Relaxed structures from a DFT study of these cases:
- bis(cyclopentadienyl)dimethylhafnium adsorbed on a full inhibitor layer of acetic acid (bound by AcOH + NH2* → C2H3O2* + NH3; 4.3 per nm²) on amorphous Si3N4 with 4.3 NH2 and 4.3 NH per nm²
- the reaction N-H* + HfCp2Me2 → N-Hf(C5H5)2Me* + CH4 (HfCp2Me2 = bis(cyclopentadienyl)dimethylhafnium) at a full inhibitor layer of acetic acid (bound by AcOH + NH2* → C2H3O2* + NH3; 4.3 per nm²) on amorphous Si3N4 with 4.3 NH2 and 4.3 NH per nm²
- the reaction [C2H3O2]* + HfCp2Me2 → Me* + [C2H3O2]Hf(C5H5)2Me (HfCp2Me2 = bis(cyclopentadienyl)dimethylhafnium) at a full inhibitor layer of acetic acid (bound by AcOH + NH2* → C2H3O2* + NH3; 4.3 per nm²) on amorphous Si3N4 with 4.3 NH2 and 4.3 NH per nm²
- bis(cyclopentadienyl)dimethylhafnium adsorbed on a full inhibitor layer of acetic acid (bound by AcOH + NH2* → C2H3O2* + NH3; 4.3 per nm²), less one molecule per cell, on amorphous Si3N4 with 4.3 NH2 and 4.3 NH per nm²
- the reaction N-H* + HfCp2Me2 → N-Hf(C5H5)2Me* + CH4 (HfCp2Me2 = bis(cyclopentadienyl)dimethylhafnium) at a full inhibitor layer of acetic acid (bound by AcOH + NH2* → C2H3O2* + NH3; 4.3 per nm²), less one molecule per cell, on amorphous Si3N4 with 4.3 NH2 and 4.3 NH per nm²
- the reaction [C2H3O2]* + HfCp2Me2 → Me* + [C2H3O2]Hf(C5H5)2Me (HfCp2Me2 = bis(cyclopentadienyl)dimethylhafnium) at a full inhibitor layer of acetic acid (bound by AcOH + NH2* → C2H3O2* + NH3; 4.3 per nm²), less one molecule per cell, on amorphous Si3N4 with 4.3 NH2 and 4.3 NH per nm²

They can include metastable forms and reference structures, such as a clean host or a free molecule. Learned potentials proposed many of the starting structures, and made any amorphous part.

A slab (C20H48HfN42O8Si31), relaxed in r2SCAN+rVV10 with the first 39 atoms held:
150
Lattice="10.7284 0 0 0.5929 10.8538 0 0 0 27.5" pbc="T T F"
H 2.188 4.547 6
H 5.754 2.33 6.18
H 10.494 4.261 6.169
H 3.997 7.335 6.398
H 6.981 8.052 6.417
H 3.483 2.948 6.589
H 6.258 10.457 6.727
H 5.228 4.859 6.786
Si 1.007 4.577 6.898
H 1.956 8.568 7.009
H 10.335 1.802 7.178
N 3.734 6.919 7.282
Si 5.192 1.868 7.478
N 3.711 2.662 7.536
N 8.811 6.255 7.483
H 2.967 10.382 7.474
N 5.474 0.144 7.553
H 8.732 0.884 7.605
H 11.187 8.916 7.608
N 0.959 6.191 7.706
Si 7.428 7.49 7.714
N 8.138 0.096 7.828
Si 4.791 5.75 7.882
Si 2.231 7.385 7.867
N 10.335 8.554 8.019
N 1.193 3.546 8.275
Si 10.277 6.88 8.401
N 3.258 10.443 8.433
Si 10.619 2.415 8.501
N 6.178 6.616 8.522
Si 6.697 0.455 8.707
N 6.376 2.136 8.839
Si 2.889 3.427 8.774
Si 9.291 9.658 8.783
Si 8.696 4.95 8.914
N 7.897 8.588 8.904
N 9.094 3.269 8.985
N 3.942 4.813 9.137
N 2.371 7.853 9.543
Si 2.258 0.796 9.614
N 0.538 1.135 9.559
Si 3.48 9.262 9.637
Si 7.495 3.032 9.832
N 9.804 5.958 9.784
N 7.27 4.74 9.883
N 3.078 2.265 9.996
N 4.978 8.646 10.033
Si 6.638 8.919 10.037
Si 6.422 6.198 10.213
N 7.105 10.531 10.347
N 9.642 10.509 10.318
Si 3.933 5.093 10.827
N 3.408 10.563 10.813
Si 10.519 0.26 10.895
Si 1.96 7.074 11.108
N 7.041 7.588 11.082
N 5.009 6.291 11.234
N 2.306 5.345 11.282
N 7.769 2.456 11.45
Si 10.033 5.746 11.447
Si 8.426 10.32 11.52
Si 3.668 2.454 11.611
N 4.658 3.797 11.632
Si 4.7 7.94 11.641
N 0.953 9.68 11.624
N 11.103 7.057 11.747
N 10.531 4.107 11.806
N 4.742 1.26 12.19
N 3.031 7.995 12.15
N 10.478 1.363 12.257
Si 9.416 2.781 12.302
Si 1.446 4.233 12.316
Si 4.37 10.707 12.261
Si 10.63 8.564 12.444
N 8.948 8.846 12.383
Si 6.448 1.728 12.482
N 8.705 5.991 12.489
Si 7.933 7.478 12.503
N 2.226 2.7 12.568
H 4.916 4.107 12.566
N 5.268 9.281 12.615
N 7.39 0.381 12.896
Si 2.13 9.36 12.852
Si 1.267 1.39 13.182
H 8.601 5.298 13.231
N 2.928 10.839 13.321
H 5.533 9.146 13.582
O 6.286 2.797 13.773
H 7.872 10.724 13.761
N 9.011 3.312 13.883
O 1.321 4.918 13.868
O 6.935 7.488 13.867
N 0.858 8.797 13.882
O 3.519 5.173 14.251
H 9.82 3.56 14.443
H 8.412 2.731 14.451
C 2.365 5.308 14.611
H 0.942 8.129 14.633
O 0.703 1.798 14.686
C 5.876 2.354 14.986
C 7.408 7.275 15.112
O 5.581 1.2 15.187
H 3.256 2.521 15.19
O 8.587 7.135 15.344
H 9.483 0.812 15.544
H 5.09 4.194 15.665
C 1.254 2.332 15.802
H 5.477 6.666 15.787
H 2.902 0.973 15.909
C 1.957 5.888 15.928
H 0.906 6.164 15.937
C 2.701 2.041 16
C 5.839 3.465 15.985
H 6.805 3.974 15.997
H 8.601 9.479 15.996
H 1.311 10.25 16.032
C 6.313 7.279 16.131
H 2.59 6.74 16.177
H 5.945 8.304 16.238
C 8.754 0.694 16.331
O 0.565 2.994 16.535
H 10.496 8.135 16.634
C 8.555 10.395 16.566
H 2.097 5.124 16.697
H 3.039 2.422 16.96
H 5.608 3.073 16.971
C 1.23 9.79 17.006
H 6.689 6.934 17.091
C 8.421 1.657 17.313
C 11.151 8.661 17.314
H 8.891 2.622 17.426
C 7.736 10.649 17.688
H 7.038 9.96 18.139
C 7.434 1.096 18.153
C 1.888 10.187 18.192
H 1.954 0.182 18.302
Hf 10.131 10.58 18.493
C 0.6 8.364 18.685
H 7.011 1.561 19.032
H 0.218 2.153 19.006
H 10.836 7.574 19.231
C 1.493 9.312 19.227
C 10.37 1.46 19.629
H 8.538 8.688 19.953
H 9.56 2.042 20.084
C 9.059 9.617 20.207
H 1.792 9.382 20.262
H 0.301 1.119 20.435
H 8.308 10.299 20.62
H 9.764 9.373 21.009

A slab (C8H32N42O8Si31), relaxed in r2SCAN+rVV10 with the first 39 atoms held:
121
Lattice="10.7284 0 0 0.5929 10.8538 0 0 0 25" pbc="T T F"
H 2.188 4.547 6
H 5.754 2.33 6.18
H 10.494 4.261 6.169
H 3.997 7.335 6.398
H 6.981 8.052 6.418
H 3.483 2.948 6.589
H 6.258 10.457 6.727
H 5.228 4.859 6.786
Si 1.007 4.577 6.898
H 1.956 8.568 7.009
H 10.335 1.802 7.179
N 3.734 6.919 7.282
Si 5.192 1.868 7.478
N 3.711 2.662 7.536
N 8.811 6.255 7.483
H 2.967 10.382 7.474
N 5.474 0.144 7.553
H 8.732 0.884 7.606
H 11.187 8.916 7.608
N 0.959 6.191 7.706
Si 7.428 7.49 7.714
N 8.138 0.096 7.828
Si 4.791 5.75 7.882
Si 2.231 7.385 7.867
N 10.335 8.554 8.019
N 1.193 3.546 8.275
Si 10.277 6.88 8.401
N 3.258 10.443 8.433
Si 10.619 2.415 8.501
N 6.178 6.616 8.522
Si 6.697 0.455 8.707
N 6.376 2.136 8.839
Si 2.889 3.427 8.774
Si 9.291 9.658 8.783
Si 8.696 4.95 8.914
N 7.897 8.588 8.904
N 9.094 3.269 8.985
N 3.942 4.813 9.137
N 2.371 7.853 9.543
Si 2.259 0.795 9.614
N 0.539 1.142 9.565
Si 3.48 9.26 9.633
Si 7.489 3.033 9.841
N 9.798 5.962 9.787
N 7.272 4.742 9.889
N 3.078 2.266 9.994
N 4.978 8.637 10.017
Si 6.636 8.919 10.034
Si 6.422 6.2 10.214
N 7.107 10.53 10.34
N 9.647 10.523 10.311
Si 3.936 5.089 10.83
N 3.407 10.558 10.808
Si 10.519 0.277 10.903
Si 1.968 7.069 11.102
N 7.038 7.589 11.087
N 5.011 6.29 11.24
N 2.308 5.341 11.275
N 7.747 2.469 11.474
Si 10.037 5.748 11.452
Si 8.432 10.314 11.504
Si 3.665 2.455 11.609
N 4.661 3.796 11.642
Si 4.706 7.943 11.631
N 0.956 9.693 11.622
N 11.111 7.059 11.735
N 10.53 4.104 11.797
N 3.035 7.998 12.143
N 4.74 1.255 12.167
N 10.475 1.375 12.274
Si 9.404 2.788 12.317
Si 1.442 4.233 12.315
Si 4.366 10.708 12.254
Si 10.641 8.567 12.426
N 8.961 8.842 12.357
Si 6.439 1.701 12.493
N 8.734 6.014 12.523
Si 7.94 7.486 12.507
N 2.227 2.703 12.568
H 4.894 4.109 12.582
N 5.258 9.286 12.601
Si 2.134 9.364 12.843
N 7.383 0.354 12.881
Si 1.267 1.397 13.195
H 8.588 5.318 13.256
N 2.926 10.844 13.31
H 5.69 9.2 13.51
H 7.875 10.685 13.738
O 1.304 4.953 13.85
O 6.215 2.662 13.872
N 8.979 3.307 13.875
O 7.018 7.639 13.899
N 0.866 8.784 13.877
O 3.505 5.189 14.21
H 8.106 3.088 14.321
H 9.726 3.459 14.538
C 2.354 5.337 14.576
H 0.969 8.063 14.575
O 0.783 1.819 14.718
C 6.672 6.762 14.875
C 5.647 2.111 14.975
O 7.181 5.681 15.009
O 5.429 0.921 15.064
H 4.677 7.391 15.124
H 4.613 3.833 15.621
C 5.582 7.324 15.734
H 3.018 0.512 15.884
C 1.451 1.935 15.896
C 1.984 5.969 15.885
C 5.34 3.123 16.023
H 0.908 6.088 15.989
H 2.495 6.928 15.981
H 5.839 8.33 16.068
H 6.233 3.709 16.246
H 2.028 10.671 16.195
C 2.073 0.675 16.409
O 1.474 2.993 16.47
H 5.393 6.669 16.58
H 2.338 5.318 16.684
H 4.951 2.634 16.911
H 2.265 0.776 17.474

A slab (C8H32N42O8Si31), relaxed in r2SCAN+rVV10 with the first 39 atoms held:
121
Lattice="10.7284 0 0 0.5929 10.8538 0 0 0 25" pbc="T T F"
H 2.188 4.547 6
H 5.754 2.33 6.18
H 10.494 4.261 6.169
H 3.997 7.335 6.398
H 6.981 8.052 6.418
H 3.483 2.948 6.589
H 6.258 10.457 6.727
H 5.228 4.859 6.786
Si 1.007 4.577 6.898
H 1.956 8.568 7.009
H 10.335 1.802 7.179
N 3.734 6.919 7.282
Si 5.192 1.868 7.478
N 3.711 2.662 7.536
N 8.811 6.255 7.483
H 2.967 10.382 7.474
N 5.474 0.144 7.553
H 8.732 0.884 7.606
H 11.187 8.916 7.608
N 0.959 6.191 7.706
Si 7.428 7.49 7.714
N 8.138 0.096 7.828
Si 4.791 5.75 7.882
Si 2.231 7.385 7.867
N 10.335 8.554 8.019
N 1.193 3.546 8.275
Si 10.277 6.88 8.401
N 3.258 10.443 8.433
Si 10.619 2.415 8.501
N 6.178 6.616 8.522
Si 6.697 0.455 8.707
N 6.376 2.136 8.839
Si 2.889 3.427 8.774
Si 9.291 9.658 8.783
Si 8.696 4.95 8.914
N 7.897 8.588 8.904
N 9.094 3.269 8.985
N 3.942 4.813 9.137
N 2.371 7.853 9.543
Si 2.262 0.798 9.613
N 0.542 1.138 9.558
Si 3.48 9.262 9.637
Si 7.496 3.032 9.83
N 9.802 5.959 9.784
N 7.27 4.74 9.882
N 3.082 2.266 9.998
N 4.978 8.645 10.03
Si 6.638 8.919 10.037
Si 6.421 6.197 10.214
N 7.105 10.532 10.346
N 9.645 10.52 10.311
Si 3.928 5.092 10.828
N 3.415 10.565 10.809
Si 10.526 0.259 10.892
Si 1.957 7.076 11.11
N 7.035 7.589 11.086
N 5.006 6.29 11.234
N 2.302 5.345 11.286
N 7.772 2.454 11.446
Si 10.028 5.748 11.449
Si 8.431 10.33 11.511
Si 3.663 2.454 11.618
N 4.653 3.797 11.636
Si 4.699 7.939 11.637
N 0.96 9.675 11.613
N 10.521 4.108 11.807
N 11.1 7.057 11.752
N 3.03 7.996 12.149
N 4.74 1.261 12.207
N 10.483 1.358 12.255
Si 9.42 2.773 12.299
Si 1.438 4.232 12.32
Si 4.37 10.704 12.258
Si 10.631 8.571 12.444
N 8.951 8.854 12.36
Si 6.45 1.734 12.48
N 8.696 5.994 12.485
Si 7.937 7.491 12.502
N 2.22 2.7 12.569
H 4.919 4.107 12.567
N 5.269 9.279 12.612
N 7.396 0.39 12.893
Si 2.129 9.361 12.853
Si 1.265 1.385 13.192
H 8.594 5.32 13.24
N 2.932 10.837 13.317
H 5.535 9.134 13.577
H 7.862 10.715 13.744
O 6.273 2.821 13.755
N 9.025 3.265 13.897
O 1.288 4.915 13.868
O 6.986 7.536 13.895
N 0.852 8.817 13.879
O 3.473 5.201 14.302
H 9.845 3.565 14.415
H 8.555 2.58 14.475
C 2.31 5.327 14.63
O 0.722 1.788 14.703
H 0.895 8.184 14.662
C 6.035 2.416 15.017
H 3.301 2.523 15.098
C 7.559 7.438 15.119
O 5.896 1.25 15.314
O 8.749 7.314 15.27
H 5.227 4.276 15.64
H 2.998 0.949 15.794
C 1.326 2.278 15.812
C 2.792 2.012 15.92
H 6.956 4.092 15.916
C 1.856 5.911 15.932
H 0.846 6.313 15.862
C 5.996 3.571 15.964
H 5.67 6.924 15.971
C 6.543 7.531 16.215
H 2.567 6.661 16.272
H 6.211 8.57 16.292
O 0.671 2.887 16.618
H 1.822 5.101 16.667
H 3.173 2.37 16.873
H 5.806 3.225 16.976
H 6.982 7.229 17.161

A slab (C20H48HfN42O8Si31), relaxed in r2SCAN+rVV10 with the first 39 atoms held:
150
Lattice="10.7284 0 0 0.5929 10.8538 0 0 0 27.5" pbc="T T F"
H 2.188 4.547 6
H 5.754 2.33 6.18
H 10.494 4.261 6.169
H 3.997 7.335 6.398
H 6.981 8.052 6.417
H 3.483 2.948 6.589
H 6.258 10.457 6.727
H 5.228 4.859 6.786
Si 1.007 4.577 6.898
H 1.956 8.568 7.009
H 10.335 1.802 7.178
N 3.734 6.919 7.282
Si 5.192 1.868 7.478
N 3.711 2.662 7.536
N 8.811 6.255 7.483
H 2.967 10.382 7.474
N 5.474 0.144 7.553
H 8.732 0.884 7.605
H 11.187 8.916 7.608
N 0.959 6.191 7.706
Si 7.428 7.49 7.714
N 8.138 0.096 7.828
Si 4.791 5.75 7.882
Si 2.231 7.385 7.867
N 10.335 8.554 8.019
N 1.193 3.546 8.275
Si 10.277 6.88 8.401
N 3.258 10.443 8.433
Si 10.619 2.415 8.501
N 6.178 6.616 8.522
Si 6.697 0.455 8.707
N 6.376 2.136 8.839
Si 2.889 3.427 8.774
Si 9.291 9.658 8.783
Si 8.696 4.95 8.914
N 7.897 8.588 8.904
N 9.094 3.269 8.985
N 3.942 4.813 9.137
N 2.371 7.853 9.543
Si 2.256 0.795 9.61
N 0.536 1.14 9.565
Si 3.473 9.262 9.635
Si 7.491 3.036 9.838
N 9.814 5.957 9.795
N 7.268 4.742 9.877
N 3.084 2.26 9.984
N 4.966 8.637 10.035
Si 6.626 8.912 10.024
Si 6.416 6.196 10.209
N 7.096 10.523 10.328
N 9.639 10.519 10.312
Si 3.934 5.094 10.831
N 3.407 10.562 10.805
Si 10.519 0.257 10.898
Si 1.956 7.085 11.124
N 7.051 7.579 11.057
N 5.009 6.294 11.244
N 2.307 5.353 11.29
N 7.758 2.492 11.475
Si 10.058 5.749 11.464
Si 8.416 10.303 11.494
Si 3.68 2.447 11.59
N 4.672 3.79 11.621
Si 4.679 7.941 11.648
N 0.953 9.669 11.605
N 11.112 7.068 11.8
N 10.554 4.119 11.862
N 4.742 1.249 12.17
N 3.015 8.006 12.173
Si 4.368 10.698 12.245
N 10.481 1.365 12.27
Si 9.408 2.775 12.336
Si 1.476 4.238 12.347
N 8.939 8.836 12.368
Si 6.443 1.715 12.485
N 2.24 2.688 12.543
N 8.713 5.988 12.485
Si 7.93 7.465 12.474
Si 10.626 8.59 12.488
H 4.901 4.101 12.564
N 5.266 9.277 12.61
N 7.367 0.354 12.848
Si 2.091 9.364 12.885
Si 1.28 1.39 13.16
H 8.629 5.398 13.306
N 2.924 10.836 13.301
H 5.629 9.182 13.549
H 7.813 10.703 13.708
O 6.238 2.667 13.868
N 8.96 3.071 13.946
O 6.987 7.535 13.864
O 1.515 4.807 13.961
N 0.813 8.859 13.961
O 3.741 5.109 14.092
H 8.103 3.55 14.171
H 9.687 3.258 14.622
C 2.66 4.985 14.636
H 9.065 0.605 14.716
O 0.773 1.79 14.702
O 7.19 5.512 14.848
C 6.74 6.63 14.84
H 8.208 9.174 14.823
C 5.984 2.037 15.039
H 3.387 2.503 15.011
O 5.699 0.861 15.096
H 3.188 0.832 15.388
H 10.9 6.244 15.43
H 9.287 6.911 15.389
H 4.845 7.297 15.41
H 3.264 9.949 15.508
H 2.854 7.361 15.573
C 8.699 9.666 15.644
C 9.472 10.846 15.586
C 2.952 1.825 15.75
C 1.478 2.047 15.82
C 5.827 7.199 15.87
C 10.213 6.898 15.971
Hf 11.058 8.978 16.006
H 5.546 3.857 16.052
C 2.516 4.975 16.126
C 6.114 2.94 16.217
H 6.145 8.199 16.168
H 7.159 3.241 16.312
C 2.776 9.429 16.315
H 1.503 5.189 16.446
C 2.587 8.036 16.366
H 2.772 3.99 16.496
H 3.233 5.66 16.565
H 3.405 1.985 16.724
H 5.755 6.538 16.729
O 0.902 2.449 16.803
C 9.386 0.24 16.881
H 9.97 6.424 16.926
C 8.717 9.191 16.979
H 5.801 2.42 17.118
H 10.004 1.079 17.157
H 8.24 8.294 17.343
H 9.508 3.842 17.442
C 1.871 7.732 17.549
C 2.166 10.001 17.452
H 1.538 0.194 17.709
C 9.496 10.078 17.741
H 8.114 4.831 17.937
H 1.562 6.76 17.891
C 1.612 8.947 18.214
C 8.883 4.141 18.281
H 8.418 3.259 18.719
H 9.701 9.991 18.797
H 9.503 4.632 19.03
H 1.087 9.051 19.149

A slab (C19H44HfN42O8Si31), relaxed in r2SCAN+rVV10 with the first 39 atoms held:
145
Lattice="10.7284 0 0 0.5929 10.8538 0 0 0 27.5" pbc="T T F"
H 2.188 4.547 6
H 5.754 2.33 6.18
H 10.494 4.261 6.169
H 3.997 7.335 6.398
H 6.981 8.052 6.417
H 3.483 2.948 6.589
H 6.258 10.457 6.727
H 5.228 4.859 6.786
Si 1.007 4.577 6.898
H 1.956 8.568 7.009
H 10.335 1.802 7.178
N 3.734 6.919 7.282
Si 5.192 1.868 7.478
N 3.711 2.662 7.536
N 8.811 6.255 7.483
H 2.967 10.382 7.474
N 5.474 0.144 7.553
H 8.732 0.884 7.605
H 11.187 8.916 7.608
N 0.959 6.191 7.706
Si 7.428 7.49 7.714
N 8.138 0.096 7.828
Si 4.791 5.75 7.882
Si 2.231 7.385 7.867
N 10.335 8.554 8.019
N 1.193 3.546 8.275
Si 10.277 6.88 8.401
N 3.258 10.443 8.433
Si 10.619 2.415 8.501
N 6.178 6.616 8.522
Si 6.697 0.455 8.707
N 6.376 2.136 8.839
Si 2.889 3.427 8.774
Si 9.291 9.658 8.783
Si 8.696 4.95 8.914
N 7.897 8.588 8.904
N 9.094 3.269 8.985
N 3.942 4.813 9.137
N 2.371 7.853 9.543
Si 2.255 0.795 9.61
N 0.535 1.139 9.564
Si 3.473 9.262 9.636
Si 7.491 3.036 9.839
N 9.814 5.957 9.795
N 7.268 4.742 9.878
N 3.082 2.259 9.984
N 4.966 8.638 10.037
Si 6.626 8.913 10.024
Si 6.416 6.197 10.209
N 7.097 10.523 10.328
N 9.639 10.515 10.313
Si 3.934 5.094 10.831
N 3.404 10.563 10.806
Si 10.519 0.256 10.899
Si 1.956 7.085 11.124
N 7.052 7.579 11.057
N 5.009 6.295 11.243
N 2.307 5.353 11.287
N 7.758 2.491 11.475
Si 10.058 5.75 11.463
Si 8.416 10.303 11.495
Si 3.679 2.447 11.59
N 4.673 3.789 11.618
Si 4.678 7.942 11.649
N 0.952 9.67 11.614
N 11.112 7.068 11.8
N 10.554 4.119 11.859
N 4.74 1.249 12.171
N 3.015 8.005 12.174
Si 4.367 10.698 12.246
N 10.48 1.365 12.267
Si 9.409 2.776 12.334
Si 1.475 4.239 12.344
N 8.939 8.837 12.373
Si 6.441 1.716 12.485
N 2.239 2.688 12.543
N 8.716 5.99 12.487
Si 7.93 7.465 12.474
Si 10.626 8.588 12.493
H 4.902 4.1 12.562
N 5.266 9.277 12.611
N 7.363 0.353 12.849
Si 2.092 9.362 12.891
Si 1.279 1.389 13.159
H 8.62 5.389 13.297
N 2.926 10.836 13.306
H 5.616 9.179 13.555
H 7.806 10.699 13.707
O 6.237 2.67 13.867
N 8.958 3.077 13.941
O 6.985 7.535 13.863
O 1.514 4.818 13.952
N 0.816 8.852 13.97
O 3.743 5.113 14.067
H 8.092 3.54 14.165
H 9.678 3.264 14.625
C 2.662 5.015 14.618
H 9.063 0.582 14.68
O 0.76 1.782 14.697
O 7.168 5.499 14.821
C 6.74 6.625 14.833
H 8.216 9.152 14.826
C 5.976 2.05 15.04
H 3.348 2.585 15.005
O 5.69 0.874 15.106
H 3.204 0.917 15.433
H 10.836 6.246 15.41
H 9.242 6.937 15.472
H 4.857 7.269 15.462
H 3.251 9.997 15.51
H 2.899 7.399 15.644
C 8.7 9.66 15.642
C 9.469 10.842 15.562
C 2.93 1.914 15.759
C 1.448 2.086 15.812
C 5.858 7.198 15.888
H 5.519 3.876 16.033
C 10.197 6.904 16.004
Hf 11.059 8.989 16.017
C 2.5 5.079 16.1
C 6.09 2.965 16.214
H 6.167 8.209 16.157
H 7.132 3.273 16.32
C 2.773 9.485 16.329
H 1.606 5.632 16.358
C 2.608 8.09 16.413
H 2.356 4.087 16.513
H 3.386 5.516 16.551
H 3.364 2.123 16.732
O 0.852 2.491 16.782
H 5.829 6.551 16.76
C 9.376 0.266 16.853
H 9.998 6.411 16.961
C 8.716 9.213 16.985
H 9.985 1.115 17.114
H 5.764 2.45 17.113
H 8.242 8.323 17.367
C 2.151 10.071 17.453
C 1.894 7.801 17.601
H 1.505 0.268 17.69
C 9.489 10.119 17.732
H 1.609 6.832 17.972
C 1.614 9.027 18.238
H 9.687 10.059 18.791
H 1.091 9.144 19.174

A slab (C20H48HfN42O8Si31), relaxed in r2SCAN+rVV10 with the first 39 atoms held:
150
Lattice="10.7284 0 0 0.5929 10.8538 0 0 0 27.5" pbc="T T F"
H 2.188 4.547 6
H 5.754 2.33 6.18
H 10.494 4.261 6.169
H 3.997 7.335 6.398
H 6.981 8.052 6.417
H 3.483 2.948 6.589
H 6.258 10.457 6.727
H 5.228 4.859 6.786
Si 1.007 4.577 6.898
H 1.956 8.568 7.009
H 10.335 1.802 7.178
N 3.734 6.919 7.282
Si 5.192 1.868 7.478
N 3.711 2.662 7.536
N 8.811 6.255 7.483
H 2.967 10.382 7.474
N 5.474 0.144 7.553
H 8.732 0.884 7.605
H 11.187 8.916 7.608
N 0.959 6.191 7.706
Si 7.428 7.49 7.714
N 8.138 0.096 7.828
Si 4.791 5.75 7.882
Si 2.231 7.385 7.867
N 10.335 8.554 8.019
N 1.193 3.546 8.275
Si 10.277 6.88 8.401
N 3.258 10.443 8.433
Si 10.619 2.415 8.501
N 6.178 6.616 8.522
Si 6.697 0.455 8.707
N 6.376 2.136 8.839
Si 2.889 3.427 8.774
Si 9.291 9.658 8.783
Si 8.696 4.95 8.914
N 7.897 8.588 8.904
N 9.094 3.269 8.985
N 3.942 4.813 9.137
N 2.371 7.853 9.543
Si 2.257 0.796 9.616
N 0.537 1.145 9.57
Si 3.479 9.264 9.637
Si 7.492 3.031 9.84
N 9.802 5.959 9.784
N 7.273 4.74 9.889
N 3.084 2.262 9.989
N 4.977 8.644 10.031
Si 6.637 8.918 10.036
Si 6.421 6.199 10.213
N 7.107 10.528 10.342
N 9.648 10.517 10.318
Si 3.936 5.089 10.828
N 3.405 10.561 10.811
Si 10.52 0.279 10.914
Si 1.962 7.07 11.103
N 7.044 7.586 11.079
N 5.009 6.291 11.235
N 2.305 5.342 11.274
Si 10.03 5.749 11.448
N 7.756 2.457 11.465
Si 8.428 10.323 11.509
Si 3.665 2.451 11.606
N 4.662 3.794 11.635
Si 4.696 7.94 11.638
N 0.949 9.69 11.634
N 11.104 7.058 11.741
N 10.521 4.111 11.807
N 3.027 7.99 12.148
N 4.74 1.252 12.173
N 10.472 1.369 12.286
Si 9.413 2.778 12.313
Si 1.444 4.223 12.298
Si 4.362 10.703 12.263
Si 10.631 8.565 12.432
N 8.949 8.849 12.38
Si 6.438 1.715 12.494
N 8.72 6.01 12.508
Si 7.93 7.487 12.504
N 2.225 2.702 12.55
H 4.901 4.104 12.575
N 5.27 9.278 12.61
Si 2.133 9.359 12.848
N 7.391 0.372 12.892
H 8.536 5.281 13.195
Si 1.274 1.41 13.259
N 2.935 10.82 13.323
H 5.498 9.14 13.585
H 7.817 10.673 13.72
O 6.241 2.703 13.851
N 8.999 3.324 13.88
O 1.316 4.91 13.859
O 6.924 7.498 13.856
N 0.857 8.772 13.886
O 3.515 5.175 14.241
H 9.753 3.8 14.357
H 8.505 2.739 14.54
C 2.364 5.233 14.62
H 0.968 8.019 14.551
C 0.951 1.8 15.037
C 5.737 2.197 14.997
O 5.442 1.027 15.127
C 7.302 7.272 15.131
H 0.555 2.794 15.231
H 0.269 1.081 15.486
H 1.919 1.709 15.537
O 8.454 7.126 15.462
H 9.473 9.846 15.463
H 4.916 4.023 15.685
H 5.371 6.549 15.663
H 1.578 9.874 15.901
H 7.827 10.356 15.923
C 5.594 3.246 16.049
C 1.965 5.637 16.009
H 0.941 6.004 16.04
C 6.115 7.251 16.046
H 5.648 8.24 16.052
H 6.57 3.702 16.223
C 8.843 10.206 16.286
O 8.4 1.743 16.415
H 2.659 6.379 16.399
H 2.023 4.749 16.647
C 8.811 0.657 16.775
C 1.985 9.61 16.865
H 3.174 0.069 17.038
H 5.219 2.804 16.968
H 6.416 6.987 17.057
H 8.866 9.438 17.059
C 3.129 10.165 17.469
O 9.829 0.54 17.609
H 0.543 8.067 17.586
H 2.017 2.084 17.754
C 1.434 8.656 17.759
C 3.299 9.55 18.735
C 1.726 1.882 18.789
C 2.267 8.602 18.902
Hf 1.113 10.841 18.868
H 1.126 2.729 19.136
H 2.646 1.862 19.384
H 4.087 9.766 19.442
H 2.123 7.965 19.762
H 8.865 10.565 19.916
H 9.424 2.075 20.396
C 9.824 10.716 20.388
C 9.837 1.11 20.645
H 10.546 8.638 20.709
C 10.72 9.7 20.783
C 0.376 0.869 21.226
C 1.152 10.326 21.313
H 1.086 1.621 21.528
H 2.021 9.823 21.708
